Relaxed surfaces of Ca2Pd5Ga4 (Fmmm)

Miller indices refer to the conventional cell with roughly a = 5.7 Å, b = 9.7 Å, c = 15.4 Å. A slab's termination, or an adsorbate's site, needn't be the most stable one. Unless it was free, the lattice is the bulk crystal's, which may come from another functional.

A (010) slab (8 Ca, 16 Ga and 20 Pd atoms), relaxed in RPBE with the first 14 atoms held:
44
Lattice="5.7785 0 0 0 15.5781 0 0 0 24.7915" pbc="T T F"
Ga 2.889 2.011 10.838
Ga 0 5.778 10.838
Ga 0 9.8 10.838
Ga 2.889 13.567 10.838
Pd 2.889 0 12.396
Ca 0 1.968 12.396
Ca 2.889 5.821 12.396
Pd 0 7.789 12.396
Ca 2.889 9.757 12.396
Ca 0 13.61 12.396
Ga 2.889 2.011 13.953
Ga 0 5.778 13.953
Ga 0 9.8 13.953
Ga 2.889 13.567 13.953
Pd 2.889 7.789 7.431
Ca 0 5.898 7.751
Ca 0 9.68 7.751
Ga 2.889 5.787 8.966
Ga 2.889 9.791 8.966
Ga 0 1.971 9.191
Ga 0 13.607 9.191
Pd 1.448 3.918 9.916
Pd 4.331 3.918 9.916
Pd 1.426 7.789 9.892
Pd 4.352 7.789 9.892
Pd 1.448 11.66 9.916
Pd 4.331 11.66 9.916
Pd 1.389 0 10.019
Pd 4.39 0 10.019
Pd 1.5 7.789 14.773
Pd 4.278 7.789 14.773
Pd 1.463 0 14.899
Pd 4.316 0 14.899
Pd 1.441 3.871 14.876
Pd 4.337 3.871 14.876
Pd 1.441 11.707 14.876
Pd 4.337 11.707 14.876
Ga 2.889 5.818 15.601
Ga 2.889 9.76 15.601
Ga 0 2.002 15.826
Ga 0 13.576 15.826
Ca 2.889 1.891 17.041
Ca 2.889 13.687 17.041
Pd 0 0 17.36

A (010) slab (8 Ca, 16 Ga and 20 Pd atoms), relaxed in RPBE with the first 25 atoms held:
44
Lattice="5.7785 0 0 0 15.5781 0 0 0 24.7915" pbc="T T F"
Pd 2.889 7.789 6.181
Ca 0 5.898 6.501
Ca 0 9.68 6.501
Ga 2.889 5.787 7.716
Ga 2.889 9.791 7.716
Ga 0 1.971 7.941
Ga 0 13.607 7.941
Pd 1.426 7.789 8.642
Pd 4.352 7.789 8.642
Pd 1.448 3.918 8.666
Pd 4.331 3.918 8.666
Pd 1.448 11.66 8.666
Pd 4.331 11.66 8.666
Pd 1.389 0 8.769
Pd 4.39 0 8.769
Ga 2.889 2.011 9.588
Ga 0 5.778 9.588
Ga 0 9.8 9.588
Ga 2.889 13.567 9.588
Pd 2.889 0 11.146
Ca 0 1.968 11.146
Ca 2.889 5.821 11.146
Pd 0 7.789 11.146
Ca 2.889 9.757 11.146
Ca 0 13.61 11.146
Ga 2.889 2.054 12.623
Ga 2.889 13.524 12.623
Ga 0 5.776 12.822
Ga 0 9.802 12.822
Pd 1.506 7.789 13.531
Pd 4.273 7.789 13.531
Pd 1.469 0 13.614
Pd 4.309 0 13.614
Pd 1.448 3.857 13.647
Pd 4.331 3.857 13.647
Pd 1.448 11.722 13.647
Pd 4.331 11.722 13.647
Ga 2.889 5.814 14.369
Ga 2.889 9.764 14.369
Ga 0 1.98 14.546
Ga 0 13.598 14.546
Ca 2.889 1.88 15.752
Ca 2.889 13.698 15.752
Pd 0 0 16.089

A (010) slab with O added as an adsorbate (16 Ca, 32 Ga, 1 O and 40 Pd atoms), relaxed in RPBE with the first 50 atoms held:
89
Lattice="11.557 0 0 0 15.5781 0 0 0 24.7915" pbc="T T F"
Pd 2.889 7.789 6.181
Pd 8.668 7.789 6.181
Ca 0 5.898 6.501
Ca 5.779 5.898 6.501
Ca 0 9.68 6.501
Ca 5.779 9.68 6.501
Ga 2.889 5.787 7.716
Ga 8.668 5.787 7.716
Ga 2.889 9.791 7.716
Ga 8.668 9.791 7.716
Ga 0 1.971 7.941
Ga 5.779 1.971 7.941
Ga 0 13.607 7.941
Ga 5.779 13.607 7.941
Pd 1.426 7.789 8.642
Pd 4.352 7.789 8.642
Pd 7.205 7.789 8.642
Pd 10.131 7.789 8.642
Pd 1.448 3.918 8.666
Pd 4.331 3.918 8.666
Pd 7.226 3.918 8.666
Pd 10.109 3.918 8.666
Pd 1.448 11.66 8.666
Pd 4.331 11.66 8.666
Pd 7.226 11.66 8.666
Pd 10.109 11.66 8.666
Pd 1.389 0 8.769
Pd 4.39 0 8.769
Pd 7.167 0 8.769
Pd 10.168 0 8.769
Ga 2.889 2.011 9.588
Ga 8.668 2.011 9.588
Ga 0 5.778 9.588
Ga 5.779 5.778 9.588
Ga 0 9.8 9.588
Ga 5.779 9.8 9.588
Ga 2.889 13.567 9.588
Ga 8.668 13.567 9.588
Pd 2.889 0 11.146
Pd 8.668 0 11.146
Ca 0 1.968 11.146
Ca 5.779 1.968 11.146
Ca 2.889 5.821 11.146
Ca 8.668 5.821 11.146
Pd 0 7.789 11.146
Pd 5.779 7.789 11.146
Ca 2.889 9.757 11.146
Ca 8.668 9.757 11.146
Ca 0 13.61 11.146
Ca 5.779 13.61 11.146
Ga 8.686 2.065 12.611
Ga 8.686 13.514 12.611
Ga 2.892 2.028 12.719
Ga 2.892 13.55 12.719
Ga 0.018 5.766 12.831
Ga 5.789 5.774 12.826
Ga 0.018 9.812 12.831
Ga 5.789 9.804 12.826
Pd 4.418 0 13.475
Pd 10.142 0 13.548
Pd 1.525 7.789 13.523
Pd 4.297 7.789 13.537
Pd 7.31 7.789 13.519
Pd 10.084 7.789 13.541
Pd 1.494 0 13.644
Pd 7.316 0 13.642
Pd 7.261 3.879 13.645
Pd 7.261 11.699 13.645
Pd 10.147 3.833 13.667
Pd 1.472 3.866 13.687
Pd 4.357 3.852 13.675
Pd 1.472 11.712 13.687
Pd 4.357 11.727 13.675
Pd 10.147 11.745 13.667
Ga 2.919 5.818 14.367
Ga 8.714 5.818 14.363
Ga 2.919 9.76 14.367
Ga 8.714 9.76 14.363
Ga 5.831 1.978 14.478
Ga 5.831 13.6 14.478
Ga 0.065 1.974 14.591
Ga 0.065 13.604 14.591
Ca 8.695 1.856 15.745
Ca 8.695 13.722 15.745
Pd 5.784 0 16.02
Ca 3.002 1.733 16.041
Ca 3.002 13.845 16.041
Pd 11.269 0 16.106
O 3.773 0 16.958

A (010) slab with O added as an adsorbate (16 Ca, 32 Ga, 1 O and 40 Pd atoms), relaxed in RPBE with the first 50 atoms held:
89
Lattice="11.557 0 0 0 15.5781 0 0 0 24.7915" pbc="T T F"
Pd 2.889 7.789 6.181
Pd 8.668 7.789 6.181
Ca 0 5.898 6.501
Ca 5.779 5.898 6.501
Ca 0 9.68 6.501
Ca 5.779 9.68 6.501
Ga 2.889 5.787 7.716
Ga 8.668 5.787 7.716
Ga 2.889 9.791 7.716
Ga 8.668 9.791 7.716
Ga 0 1.971 7.941
Ga 5.779 1.971 7.941
Ga 0 13.607 7.941
Ga 5.779 13.607 7.941
Pd 1.426 7.789 8.642
Pd 4.352 7.789 8.642
Pd 7.205 7.789 8.642
Pd 10.131 7.789 8.642
Pd 1.448 3.918 8.666
Pd 4.331 3.918 8.666
Pd 7.226 3.918 8.666
Pd 10.109 3.918 8.666
Pd 1.448 11.66 8.666
Pd 4.331 11.66 8.666
Pd 7.226 11.66 8.666
Pd 10.109 11.66 8.666
Pd 1.389 0 8.769
Pd 4.39 0 8.769
Pd 7.167 0 8.769
Pd 10.168 0 8.769
Ga 2.889 2.011 9.588
Ga 8.668 2.011 9.588
Ga 0 5.778 9.588
Ga 5.779 5.778 9.588
Ga 0 9.8 9.588
Ga 5.779 9.8 9.588
Ga 2.889 13.567 9.588
Ga 8.668 13.567 9.588
Pd 2.889 0 11.146
Pd 8.668 0 11.146
Ca 0 1.968 11.146
Ca 5.779 1.968 11.146
Ca 2.889 5.821 11.146
Ca 8.668 5.821 11.146
Pd 0 7.789 11.146
Pd 5.779 7.789 11.146
Ca 2.889 9.757 11.146
Ca 8.668 9.757 11.146
Ca 0 13.61 11.146
Ca 5.779 13.61 11.146
Ga 8.668 2.066 12.61
Ga 8.668 13.512 12.61
Ga 2.889 2.021 12.731
Ga 2.889 13.557 12.731
Ga 0 5.771 12.824
Ga 5.778 5.771 12.824
Ga 0 9.807 12.824
Ga 5.778 9.807 12.824
Pd 1.503 7.789 13.529
Pd 4.276 7.789 13.529
Pd 7.282 7.789 13.53
Pd 10.054 7.789 13.53
Pd 1.424 0 13.577
Pd 4.355 0 13.577
Pd 7.252 0 13.578
Pd 10.084 0 13.578
Pd 1.447 3.864 13.669
Pd 4.332 3.864 13.669
Pd 7.225 3.856 13.651
Pd 10.111 3.856 13.651
Pd 1.447 11.714 13.669
Pd 4.332 11.714 13.669
Pd 7.225 11.722 13.651
Pd 10.111 11.722 13.651
Ga 2.889 5.82 14.365
Ga 8.668 5.818 14.363
Ga 2.889 9.758 14.365
Ga 8.668 9.761 14.363
Ga 0.014 1.982 14.535
Ga 5.765 1.982 14.535
Ga 0.014 13.596 14.535
Ga 5.765 13.596 14.535
Ca 8.668 1.851 15.748
Ca 8.668 13.727 15.748
Pd 6.031 0 16.068
Pd 11.305 0 16.068
Ca 2.889 1.749 16.092
Ca 2.889 13.829 16.092
O 2.889 0 17.137

A (010) slab (16 Ca, 32 Ga and 40 Pd atoms), relaxed in RPBE with the first 50 atoms held:
88
Lattice="11.557 0 0 0 15.5781 0 0 0 24.7915" pbc="T T F"
Pd 2.889 7.789 6.181
Pd 8.668 7.789 6.181
Ca 0 5.898 6.501
Ca 5.779 5.898 6.501
Ca 0 9.68 6.501
Ca 5.779 9.68 6.501
Ga 2.889 5.787 7.716
Ga 8.668 5.787 7.716
Ga 2.889 9.791 7.716
Ga 8.668 9.791 7.716
Ga 0 1.971 7.941
Ga 5.779 1.971 7.941
Ga 0 13.607 7.941
Ga 5.779 13.607 7.941
Pd 1.426 7.789 8.642
Pd 4.352 7.789 8.642
Pd 7.205 7.789 8.642
Pd 10.131 7.789 8.642
Pd 1.448 3.918 8.666
Pd 4.331 3.918 8.666
Pd 7.226 3.918 8.666
Pd 10.109 3.918 8.666
Pd 1.448 11.66 8.666
Pd 4.331 11.66 8.666
Pd 7.226 11.66 8.666
Pd 10.109 11.66 8.666
Pd 1.389 0 8.769
Pd 4.39 0 8.769
Pd 7.167 0 8.769
Pd 10.168 0 8.769
Ga 2.889 2.011 9.588
Ga 8.668 2.011 9.588
Ga 0 5.778 9.588
Ga 5.779 5.778 9.588
Ga 0 9.8 9.588
Ga 5.779 9.8 9.588
Ga 2.889 13.567 9.588
Ga 8.668 13.567 9.588
Pd 2.889 0 11.146
Pd 8.668 0 11.146
Ca 0 1.968 11.146
Ca 5.779 1.968 11.146
Ca 2.889 5.821 11.146
Ca 8.668 5.821 11.146
Pd 0 7.789 11.146
Pd 5.779 7.789 11.146
Ca 2.889 9.757 11.146
Ca 8.668 9.757 11.146
Ca 0 13.61 11.146
Ca 5.779 13.61 11.146
Ga 2.889 2.055 12.623
Ga 8.668 2.056 12.623
Ga 2.889 13.523 12.623
Ga 8.668 13.522 12.623
Ga 0 5.777 12.83
Ga 5.78 5.778 12.83
Ga 0 9.801 12.83
Ga 5.78 9.8 12.83
Pd 1.505 7.789 13.531
Pd 4.274 7.789 13.531
Pd 7.285 7.789 13.53
Pd 10.054 7.789 13.532
Pd 1.467 0 13.614
Pd 4.309 0 13.615
Pd 7.248 0 13.612
Pd 10.087 0 13.615
Pd 1.446 3.855 13.659
Pd 4.333 3.856 13.657
Pd 7.224 3.854 13.66
Pd 10.112 3.855 13.659
Pd 1.446 11.723 13.659
Pd 4.333 11.722 13.657
Pd 7.224 11.724 13.66
Pd 10.112 11.723 13.659
Ga 2.889 5.815 14.368
Ga 8.667 5.815 14.366
Ga 2.889 9.763 14.368
Ga 8.667 9.763 14.366
Ga -0.001 1.976 14.552
Ga 5.778 1.976 14.551
Ga -0.001 13.602 14.552
Ga 5.778 13.602 14.551
Ca 2.889 1.883 15.749
Ca 2.889 13.695 15.749
Ca 8.667 1.881 15.754
Ca 8.667 13.697 15.754
Pd 5.789 0 16.093
Pd 11.546 0 16.094

A (010) slab with CO added as an adsorbate (1 C, 16 Ca, 32 Ga, 1 O and 40 Pd atoms), relaxed in RPBE with the first 50 atoms held:
90
Lattice="11.557 0 0 0 15.5781 0 0 0 24.7915" pbc="T T F"
Pd 2.889 7.789 6.181
Pd 8.668 7.789 6.181
Ca 0 5.898 6.501
Ca 5.779 5.898 6.501
Ca 0 9.68 6.501
Ca 5.779 9.68 6.501
Ga 2.889 5.787 7.716
Ga 8.668 5.787 7.716
Ga 2.889 9.791 7.716
Ga 8.668 9.791 7.716
Ga 0 1.971 7.941
Ga 5.779 1.971 7.941
Ga 0 13.607 7.941
Ga 5.779 13.607 7.941
Pd 1.426 7.789 8.642
Pd 4.352 7.789 8.642
Pd 7.205 7.789 8.642
Pd 10.131 7.789 8.642
Pd 1.448 3.918 8.666
Pd 4.331 3.918 8.666
Pd 7.226 3.918 8.666
Pd 10.109 3.918 8.666
Pd 1.448 11.66 8.666
Pd 4.331 11.66 8.666
Pd 7.226 11.66 8.666
Pd 10.109 11.66 8.666
Pd 1.389 0 8.769
Pd 4.39 0 8.769
Pd 7.167 0 8.769
Pd 10.168 0 8.769
Ga 2.889 2.011 9.588
Ga 8.668 2.011 9.588
Ga 0 5.778 9.588
Ga 5.779 5.778 9.588
Ga 0 9.8 9.588
Ga 5.779 9.8 9.588
Ga 2.889 13.567 9.588
Ga 8.668 13.567 9.588
Pd 2.889 0 11.146
Pd 8.668 0 11.146
Ca 0 1.968 11.146
Ca 5.779 1.968 11.146
Ca 2.889 5.821 11.146
Ca 8.668 5.821 11.146
Pd 0 7.789 11.146
Pd 5.779 7.789 11.146
Ca 2.889 9.757 11.146
Ca 8.668 9.757 11.146
Ca 0 13.61 11.146
Ca 5.779 13.61 11.146
Ga 8.571 2.046 12.639
Ga 2.788 2.053 12.638
Ga 2.985 13.532 12.639
Ga 8.767 13.524 12.636
Ga 5.667 5.781 12.839
Ga 11.44 5.794 12.847
Ga 0.116 9.784 12.845
Ga 5.888 9.797 12.837
Pd 1.511 7.617 13.544
Pd 7.284 7.621 13.537
Pd 4.271 7.958 13.537
Pd 10.044 7.962 13.543
Pd 10.109 0.149 13.613
Pd 4.304 0.153 13.621
Pd 4.393 3.729 13.63
Pd 10.165 3.737 13.614
Pd 1.389 11.843 13.613
Pd 7.161 11.851 13.629
Pd 1.445 15.429 13.612
Pd 7.249 15.424 13.619
Pd 1.507 4.002 13.653
Pd 7.283 3.986 13.661
Pd 4.271 11.591 13.663
Pd 10.048 11.575 13.652
Ga 3.133 5.822 14.34
Ga 8.894 5.823 14.344
Ga 2.66 9.755 14.345
Ga 8.421 9.757 14.342
Ga 0.196 1.99 14.486
Ga 5.968 1.973 14.532
Ga 5.586 13.604 14.535
Ga 11.357 13.587 14.49
Ca 8.83 1.918 15.748
Ca 2.72 13.664 15.748
Ca 3.031 1.889 15.751
Ca 8.523 13.698 15.751
Pd 0 0.001 16.108
Pd 5.78 0.001 16.081
C 0.005 0.007 18.007
O 0.008 0.011 19.176

A (010) slab with O added as an adsorbate (16 Ca, 32 Ga, 1 O and 40 Pd atoms), relaxed in RPBE with the first 50 atoms held:
89
Lattice="11.557 0 0 0 15.5781 0 0 0 24.7915" pbc="T T F"
Pd 2.889 7.789 6.181
Pd 8.668 7.789 6.181
Ca 0 5.898 6.501
Ca 5.779 5.898 6.501
Ca 0 9.68 6.501
Ca 5.779 9.68 6.501
Ga 2.889 5.787 7.716
Ga 8.668 5.787 7.716
Ga 2.889 9.791 7.716
Ga 8.668 9.791 7.716
Ga 0 1.971 7.941
Ga 5.779 1.971 7.941
Ga 0 13.607 7.941
Ga 5.779 13.607 7.941
Pd 1.426 7.789 8.642
Pd 4.352 7.789 8.642
Pd 7.205 7.789 8.642
Pd 10.131 7.789 8.642
Pd 1.448 3.918 8.666
Pd 4.331 3.918 8.666
Pd 7.226 3.918 8.666
Pd 10.109 3.918 8.666
Pd 1.448 11.66 8.666
Pd 4.331 11.66 8.666
Pd 7.226 11.66 8.666
Pd 10.109 11.66 8.666
Pd 1.389 0 8.769
Pd 4.39 0 8.769
Pd 7.167 0 8.769
Pd 10.168 0 8.769
Ga 2.889 2.011 9.588
Ga 8.668 2.011 9.588
Ga 0 5.778 9.588
Ga 5.779 5.778 9.588
Ga 0 9.8 9.588
Ga 5.779 9.8 9.588
Ga 2.889 13.567 9.588
Ga 8.668 13.567 9.588
Pd 2.889 0 11.146
Pd 8.668 0 11.146
Ca 0 1.968 11.146
Ca 5.779 1.968 11.146
Ca 2.889 5.821 11.146
Ca 8.668 5.821 11.146
Pd 0 7.789 11.146
Pd 5.779 7.789 11.146
Ca 2.889 9.757 11.146
Ca 8.668 9.757 11.146
Ca 0 13.61 11.146
Ca 5.779 13.61 11.146
Ga 2.984 2.054 12.63
Ga 2.828 13.508 12.615
Ga 8.778 2.025 12.734
Ga 8.562 13.553 12.732
Ga 0.11 5.787 12.831
Ga 5.891 5.771 12.841
Ga 5.701 9.809 12.82
Ga 11.467 9.809 12.824
Pd 10.069 7.648 13.543
Pd 4.298 7.652 13.545
Pd 1.529 7.947 13.529
Pd 7.303 7.94 13.531
Pd 4.357 15.442 13.547
Pd 10.191 15.429 13.477
Pd 1.525 0.102 13.635
Pd 7.257 0.134 13.634
Pd 1.435 3.779 13.621
Pd 4.414 11.839 13.641
Pd 7.207 3.756 13.662
Pd 4.312 3.949 13.671
Pd 10.09 3.978 13.679
Pd 1.523 11.595 13.656
Pd 7.289 11.596 13.692
Pd 10.175 11.839 13.651
Ga 2.73 5.833 14.345
Ga 11.446 1.976 14.439
Ga 8.491 5.826 14.351
Ga 3.124 9.761 14.352
Ga 8.895 9.76 14.35
Ga 0.198 13.599 14.487
Ga 5.68 1.985 14.568
Ga 5.987 13.609 14.568
Ca 3.029 13.705 15.748
Ca 2.791 1.851 15.757
Pd 11.546 0.016 16.007
Ca 8.876 13.775 16.041
Pd 5.509 0.002 16.085
Ca 8.666 1.665 16.059
O 9.537 15.551 16.964

A (010) slab with O added as an adsorbate (16 Ca, 32 Ga, 1 O and 40 Pd atoms), relaxed in RPBE with the first 50 atoms held:
89
Lattice="11.557 0 0 0 15.5781 0 0 0 24.7915" pbc="T T F"
Pd 2.889 7.789 6.181
Pd 8.668 7.789 6.181
Ca 0 5.898 6.501
Ca 5.779 5.898 6.501
Ca 0 9.68 6.501
Ca 5.779 9.68 6.501
Ga 2.889 5.787 7.716
Ga 8.668 5.787 7.716
Ga 2.889 9.791 7.716
Ga 8.668 9.791 7.716
Ga 0 1.971 7.941
Ga 5.779 1.971 7.941
Ga 0 13.607 7.941
Ga 5.779 13.607 7.941
Pd 1.426 7.789 8.642
Pd 4.352 7.789 8.642
Pd 7.205 7.789 8.642
Pd 10.131 7.789 8.642
Pd 1.448 3.918 8.666
Pd 4.331 3.918 8.666
Pd 7.226 3.918 8.666
Pd 10.109 3.918 8.666
Pd 1.448 11.66 8.666
Pd 4.331 11.66 8.666
Pd 7.226 11.66 8.666
Pd 10.109 11.66 8.666
Pd 1.389 0 8.769
Pd 4.39 0 8.769
Pd 7.167 0 8.769
Pd 10.168 0 8.769
Ga 2.889 2.011 9.588
Ga 8.668 2.011 9.588
Ga 0 5.778 9.588
Ga 5.779 5.778 9.588
Ga 0 9.8 9.588
Ga 5.779 9.8 9.588
Ga 2.889 13.567 9.588
Ga 8.668 13.567 9.588
Pd 2.889 0 11.146
Pd 8.668 0 11.146
Ca 0 1.968 11.146
Ca 5.779 1.968 11.146
Ca 2.889 5.821 11.146
Ca 8.668 5.821 11.146
Pd 0 7.789 11.146
Pd 5.779 7.789 11.146
Ca 2.889 9.757 11.146
Ca 8.668 9.757 11.146
Ca 0 13.61 11.146
Ca 5.779 13.61 11.146
Ga 3.003 2.088 12.641
Ga 8.816 2.036 12.706
Ga 2.809 13.564 12.681
Ga 5.878 5.807 12.809
Ga 5.657 9.796 12.84
Ga 11.475 9.828 12.818
Ga 8.558 13.583 12.809
Ga 0.144 5.762 12.867
Pd 10.297 15.41 13.363
Pd 7.164 3.773 13.507
Pd 4.255 7.598 13.543
Pd 10.08 7.631 13.546
Pd 1.51 7.97 13.546
Pd 7.31 7.978 13.521
Pd 7.279 0.215 13.598
Pd 1.493 0.267 13.633
Pd 7.309 11.556 13.619
Pd 4.449 11.896 13.648
Pd 10.209 11.866 13.638
Pd 4.371 15.44 13.57
Pd 4.261 4.015 13.666
Pd 10.055 3.992 13.664
Pd 1.549 11.598 13.651
Pd 1.316 3.627 13.795
Ga 8.454 5.85 14.35
Ga 3.164 9.774 14.331
Ga 8.943 9.769 14.322
Ga 2.595 5.794 14.354
Ga 5.647 2.016 14.491
Ga 0.238 13.618 14.516
Ga 6.125 13.625 14.567
Ga 11.191 1.86 14.847
Ca 2.894 1.879 15.8
Ca 3.179 13.683 15.816
Ca 9.098 14.995 15.976
Pd 5.761 0.072 16.053
Ca 8.327 2.906 16.063
O 9.858 1.455 16.276
Pd 0.763 15.349 16.255

A (010) slab (16 Ca, 32 Ga and 40 Pd atoms), relaxed in RPBE with the first 50 atoms held:
88
Lattice="11.557 0 0 0 15.5781 0 0 0 24.7915" pbc="T T F"
Pd 2.889 7.789 6.181
Pd 8.668 7.789 6.181
Ca 0 5.898 6.501
Ca 5.779 5.898 6.501
Ca 0 9.68 6.501
Ca 5.779 9.68 6.501
Ga 2.889 5.787 7.716
Ga 8.668 5.787 7.716
Ga 2.889 9.791 7.716
Ga 8.668 9.791 7.716
Ga 0 1.971 7.941
Ga 5.779 1.971 7.941
Ga 0 13.607 7.941
Ga 5.779 13.607 7.941
Pd 1.426 7.789 8.642
Pd 4.352 7.789 8.642
Pd 7.205 7.789 8.642
Pd 10.131 7.789 8.642
Pd 1.448 3.918 8.666
Pd 4.331 3.918 8.666
Pd 7.226 3.918 8.666
Pd 10.109 3.918 8.666
Pd 1.448 11.66 8.666
Pd 4.331 11.66 8.666
Pd 7.226 11.66 8.666
Pd 10.109 11.66 8.666
Pd 1.389 0 8.769
Pd 4.39 0 8.769
Pd 7.167 0 8.769
Pd 10.168 0 8.769
Ga 2.889 2.011 9.588
Ga 8.668 2.011 9.588
Ga 0 5.778 9.588
Ga 5.779 5.778 9.588
Ga 0 9.8 9.588
Ga 5.779 9.8 9.588
Ga 2.889 13.567 9.588
Ga 8.668 13.567 9.588
Pd 2.889 0 11.146
Pd 8.668 0 11.146
Ca 0 1.968 11.146
Ca 5.779 1.968 11.146
Ca 2.889 5.821 11.146
Ca 8.668 5.821 11.146
Pd 0 7.789 11.146
Pd 5.779 7.789 11.146
Ca 2.889 9.757 11.146
Ca 8.668 9.757 11.146
Ca 0 13.61 11.146
Ca 5.779 13.61 11.146
Ga 2.971 2.053 12.637
Ga 8.751 2.053 12.638
Ga 2.806 13.524 12.636
Ga 8.583 13.523 12.635
Ga 0.097 5.781 12.832
Ga 5.874 5.78 12.832
Ga 5.681 9.796 12.832
Ga 11.461 9.796 12.832
Pd 4.272 7.641 13.539
Pd 10.05 7.64 13.539
Pd 1.508 7.936 13.538
Pd 7.286 7.936 13.538
Pd 1.464 0.121 13.609
Pd 7.241 0.123 13.607
Pd 7.175 3.75 13.636
Pd 1.396 3.751 13.637
Pd 4.383 11.827 13.636
Pd 10.162 11.828 13.634
Pd 4.315 15.453 13.607
Pd 10.094 15.452 13.603
Pd 4.283 3.968 13.671
Pd 10.062 3.969 13.669
Pd 1.495 11.609 13.67
Pd 7.274 11.607 13.67
Ga 8.464 5.82 14.35
Ga 3.093 9.757 14.35
Ga 8.873 9.757 14.349
Ga 2.687 5.821 14.35
Ga 5.622 1.976 14.536
Ga 11.4 1.976 14.534
Ga 0.156 13.602 14.539
Ga 5.937 13.601 14.536
Ca 2.762 1.883 15.759
Ca 8.544 1.88 15.761
Ca 3.02 13.686 15.759
Ca 8.798 13.687 15.76
Pd 5.766 -0.001 16.081
Pd 11.532 0.001 16.081

A (010) slab with O2H added as an adsorbate (16 Ca, 32 Ga, 1 H, 2 O and 40 Pd atoms), relaxed in RPBE with the first 50 atoms held:
91
Lattice="11.557 0 0 0 15.5781 0 0 0 24.7915" pbc="T T F"
Pd 2.889 7.789 6.181
Pd 8.668 7.789 6.181
Ca 0 5.898 6.501
Ca 5.779 5.898 6.501
Ca 0 9.68 6.501
Ca 5.779 9.68 6.501
Ga 2.889 5.787 7.716
Ga 8.668 5.787 7.716
Ga 2.889 9.791 7.716
Ga 8.668 9.791 7.716
Ga 0 1.971 7.941
Ga 5.779 1.971 7.941
Ga 0 13.607 7.941
Ga 5.779 13.607 7.941
Pd 1.426 7.789 8.642
Pd 4.352 7.789 8.642
Pd 7.205 7.789 8.642
Pd 10.131 7.789 8.642
Pd 1.448 3.918 8.666
Pd 4.331 3.918 8.666
Pd 7.226 3.918 8.666
Pd 10.109 3.918 8.666
Pd 1.448 11.66 8.666
Pd 4.331 11.66 8.666
Pd 7.226 11.66 8.666
Pd 10.109 11.66 8.666
Pd 1.389 0 8.769
Pd 4.39 0 8.769
Pd 7.167 0 8.769
Pd 10.168 0 8.769
Ga 2.889 2.011 9.588
Ga 8.668 2.011 9.588
Ga 0 5.778 9.588
Ga 5.779 5.778 9.588
Ga 0 9.8 9.588
Ga 5.779 9.8 9.588
Ga 2.889 13.567 9.588
Ga 8.668 13.567 9.588
Pd 2.889 0 11.146
Pd 8.668 0 11.146
Ca 0 1.968 11.146
Ca 5.779 1.968 11.146
Ca 2.889 5.821 11.146
Ca 8.668 5.821 11.146
Pd 0 7.789 11.146
Pd 5.779 7.789 11.146
Ca 2.889 9.757 11.146
Ca 8.668 9.757 11.146
Ca 0 13.61 11.146
Ca 5.779 13.61 11.146
Ga 8.567 2.07 12.624
Ga 8.751 13.511 12.627
Ga 2.783 2.026 12.711
Ga 2.989 13.564 12.729
Ga 5.664 5.775 12.829
Ga 11.457 5.781 12.843
Ga 0.1 9.808 12.822
Ga 5.87 9.806 12.836
Pd 1.501 7.649 13.539
Pd 7.275 7.629 13.543
Pd 4.265 7.943 13.536
Pd 10.043 7.958 13.535
Pd 7.223 15.436 13.526
Pd 4.333 0.137 13.625
Pd 10.079 0.147 13.562
Pd 10.16 3.745 13.631
Pd 1.39 11.838 13.644
Pd 7.155 11.847 13.644
Pd 1.431 15.444 13.622
Pd 4.366 3.75 13.656
Pd 1.487 3.969 13.696
Pd 7.273 3.99 13.659
Pd 4.279 11.612 13.696
Pd 10.044 11.59 13.657
Ga 3.084 5.827 14.342
Ga 8.884 5.829 14.341
Ga 2.678 9.766 14.347
Ga 8.431 9.758 14.342
Ga 5.934 1.996 14.521
Ga 11.37 13.595 14.503
Ga 0.158 1.975 14.553
Ga 5.594 13.625 14.572
Ca 8.769 1.889 15.778
Ca 8.535 13.726 15.779
Ca 3.042 1.696 15.921
Ca 2.691 13.65 15.992
Pd 6.091 0.039 16.077
Pd 11.235 15.567 16.064
O 2.546 15.502 17.243
H 4.426 15.008 17.69
O 3.545 14.645 18.01
